Relaxed structures from a DFT study of CH3CH adsorbed on Ru(0001)

They can include metastable forms and reference structures, such as a clean host or a free molecule. Learned potentials proposed many of the starting structures, and made any amorphous part.

A slab (C2H4Ru64), relaxed in rev-vdW-DF2 with the first 32 atoms held:
70
Lattice="10.8425 0 0 -5.4212 9.3898 0 0 0 22.5" pbc="T T F"
Ru 0 1.565 6
Ru 2.711 1.565 6
Ru 5.421 1.565 6
Ru 8.132 1.565 6
Ru -1.355 3.912 6
Ru 1.355 3.912 6
Ru 4.066 3.912 6
Ru 6.777 3.912 6
Ru -2.711 6.26 6
Ru 0 6.26 6
Ru 2.711 6.26 6
Ru 5.421 6.26 6
Ru -4.066 8.607 6
Ru -1.355 8.607 6
Ru 1.355 8.607 6
Ru 4.066 8.607 6
Ru 1.355 0.783 8.138
Ru 4.066 0.783 8.138
Ru 6.777 0.783 8.138
Ru 9.487 0.783 8.138
Ru 0 3.13 8.138
Ru 2.711 3.13 8.138
Ru 5.421 3.13 8.138
Ru 8.132 3.13 8.138
Ru -1.355 5.477 8.138
Ru 1.355 5.477 8.138
Ru 4.066 5.477 8.138
Ru 6.777 5.477 8.138
Ru -2.711 7.825 8.138
Ru 0 7.825 8.138
Ru 2.711 7.825 8.138
Ru 5.421 7.825 8.138
Ru -1.336 8.61 10.237
Ru 0 1.566 10.271
Ru 2.727 1.553 10.268
Ru 5.423 1.556 10.273
Ru 8.147 1.565 10.269
Ru -1.347 3.904 10.27
Ru 1.361 3.906 10.27
Ru 4.07 3.907 10.268
Ru 6.783 3.912 10.274
Ru -2.71 6.253 10.273
Ru 0.002 6.264 10.268
Ru 2.714 6.255 10.268
Ru 5.426 6.255 10.268
Ru -4.066 8.6 10.274
Ru 1.353 8.606 10.276
Ru 4.077 8.602 10.273
Ru 1.324 0.798 12.327
Ru 6.817 0.804 12.328
Ru 9.491 0.77 12.333
Ru 0.014 3.136 12.332
Ru 2.724 3.102 12.334
Ru 5.418 3.118 12.334
Ru 8.13 3.133 12.331
Ru -1.356 5.431 12.328
Ru 1.344 5.498 12.333
Ru 4.064 5.474 12.331
Ru 6.774 5.469 12.332
Ru 2.701 7.824 12.332
Ru 5.417 7.821 12.332
Ru 4.062 0.835 12.418
Ru -2.718 7.82 12.358
Ru 0.044 7.789 12.412
C -1.281 8.643 13.765
H -2.342 8.034 14.052
H 5.535 0.045 15.227
C -0.842 8.895 15.201
H 3.826 0.107 15.739
H -0.718 7.942 15.743

A slab (C2H4Ru64), relaxed in rev-vdW-DF2 with the first 32 atoms held:
70
Lattice="10.8425 0 0 -5.4212 9.3898 0 0 0 22.5" pbc="T T F"
Ru 0 1.565 6
Ru 2.711 1.565 6
Ru 5.421 1.565 6
Ru 8.132 1.565 6
Ru -1.355 3.912 6
Ru 1.355 3.912 6
Ru 4.066 3.912 6
Ru 6.777 3.912 6
Ru -2.711 6.26 6
Ru 0 6.26 6
Ru 2.711 6.26 6
Ru 5.421 6.26 6
Ru -4.066 8.607 6
Ru -1.355 8.607 6
Ru 1.355 8.607 6
Ru 4.066 8.607 6
Ru 1.355 0.783 8.138
Ru 4.066 0.783 8.138
Ru 6.777 0.783 8.138
Ru 9.487 0.783 8.138
Ru 0 3.13 8.138
Ru 2.711 3.13 8.138
Ru 5.421 3.13 8.138
Ru 8.132 3.13 8.138
Ru -1.355 5.477 8.138
Ru 1.355 5.477 8.138
Ru 4.066 5.477 8.138
Ru 6.777 5.477 8.138
Ru -2.711 7.825 8.138
Ru 0 7.825 8.138
Ru 2.711 7.825 8.138
Ru 5.421 7.825 8.138
Ru 4.077 3.917 10.235
Ru -4.064 8.595 10.235
Ru 0.01 1.548 10.265
Ru 2.712 1.564 10.271
Ru 5.424 1.568 10.268
Ru 8.138 1.564 10.27
Ru -1.361 3.916 10.274
Ru 1.375 3.912 10.265
Ru 6.786 3.906 10.274
Ru -2.7 6.255 10.274
Ru 0.004 6.255 10.27
Ru 2.718 6.251 10.273
Ru 5.425 6.257 10.271
Ru -1.357 8.603 10.268
Ru 1.357 8.606 10.265
Ru 4.077 8.606 10.273
Ru 4.095 0.766 12.33
Ru 6.771 0.786 12.333
Ru 9.455 0.752 12.335
Ru 5.411 3.129 12.326
Ru 8.108 3.128 12.332
Ru -1.366 5.499 12.332
Ru 1.366 5.521 12.335
Ru 4.06 5.471 12.33
Ru 6.778 5.477 12.333
Ru -2.715 7.834 12.326
Ru -0.006 7.828 12.333
Ru 2.706 7.828 12.328
Ru 5.424 7.833 12.33
Ru 1.348 0.823 12.409
Ru 0.008 3.125 12.359
Ru 2.671 3.116 12.409
C 1.427 2.306 13.87
H 0.387 2.903 14.107
H 2.836 1.496 15.293
C 1.884 2.044 15.291
H 1.138 1.443 15.84
H 2.027 2.991 15.839

A slab (C2H4Ru64), relaxed in rev-vdW-DF2 with the first 32 atoms held:
70
Lattice="10.8425 0 0 -5.4212 9.3898 0 0 0 22.5" pbc="T T F"
Ru 0 1.565 6
Ru 2.711 1.565 6
Ru 5.421 1.565 6
Ru 8.132 1.565 6
Ru -1.355 3.912 6
Ru 1.355 3.912 6
Ru 4.066 3.912 6
Ru 6.777 3.912 6
Ru -2.711 6.26 6
Ru 0 6.26 6
Ru 2.711 6.26 6
Ru 5.421 6.26 6
Ru -4.066 8.607 6
Ru -1.355 8.607 6
Ru 1.355 8.607 6
Ru 4.066 8.607 6
Ru 1.355 0.783 8.138
Ru 4.066 0.783 8.138
Ru 6.777 0.783 8.138
Ru 9.487 0.783 8.138
Ru 0 3.13 8.138
Ru 2.711 3.13 8.138
Ru 5.421 3.13 8.138
Ru 8.132 3.13 8.138
Ru -1.355 5.477 8.138
Ru 1.355 5.477 8.138
Ru 4.066 5.477 8.138
Ru 6.777 5.477 8.138
Ru -2.711 7.825 8.138
Ru 0 7.825 8.138
Ru 2.711 7.825 8.138
Ru 5.421 7.825 8.138
Ru -1.347 8.613 10.237
Ru -0.002 1.564 10.27
Ru 2.727 1.555 10.266
Ru 5.418 1.554 10.269
Ru 8.145 1.562 10.27
Ru -1.346 3.909 10.271
Ru 1.363 3.912 10.273
Ru 4.073 3.906 10.266
Ru 6.784 3.909 10.269
Ru -2.708 6.257 10.275
Ru 0.005 6.262 10.287
Ru 2.714 6.254 10.264
Ru 5.428 6.253 10.265
Ru -4.063 8.603 10.269
Ru 1.356 8.601 10.289
Ru 4.073 8.599 10.274
Ru 1.322 0.807 12.322
Ru 6.826 0.815 12.325
Ru 9.485 0.768 12.331
Ru 0.011 3.137 12.33
Ru 2.726 3.111 12.335
Ru 5.418 3.109 12.335
Ru 8.131 3.134 12.328
Ru -1.358 5.423 12.332
Ru 1.365 5.458 12.331
Ru 4.067 5.474 12.329
Ru 6.776 5.468 12.331
Ru 2.738 7.823 12.326
Ru 5.424 7.822 12.326
Ru 4.066 0.862 12.42
Ru -2.751 7.782 12.36
Ru 0.046 7.783 12.441
C -1.383 8.678 13.72
H -2.469 8.327 14.101
H 0.561 7.797 14.343
C -0.395 8.301 14.789
H 0.027 9.173 15.308
H -0.781 7.553 15.496
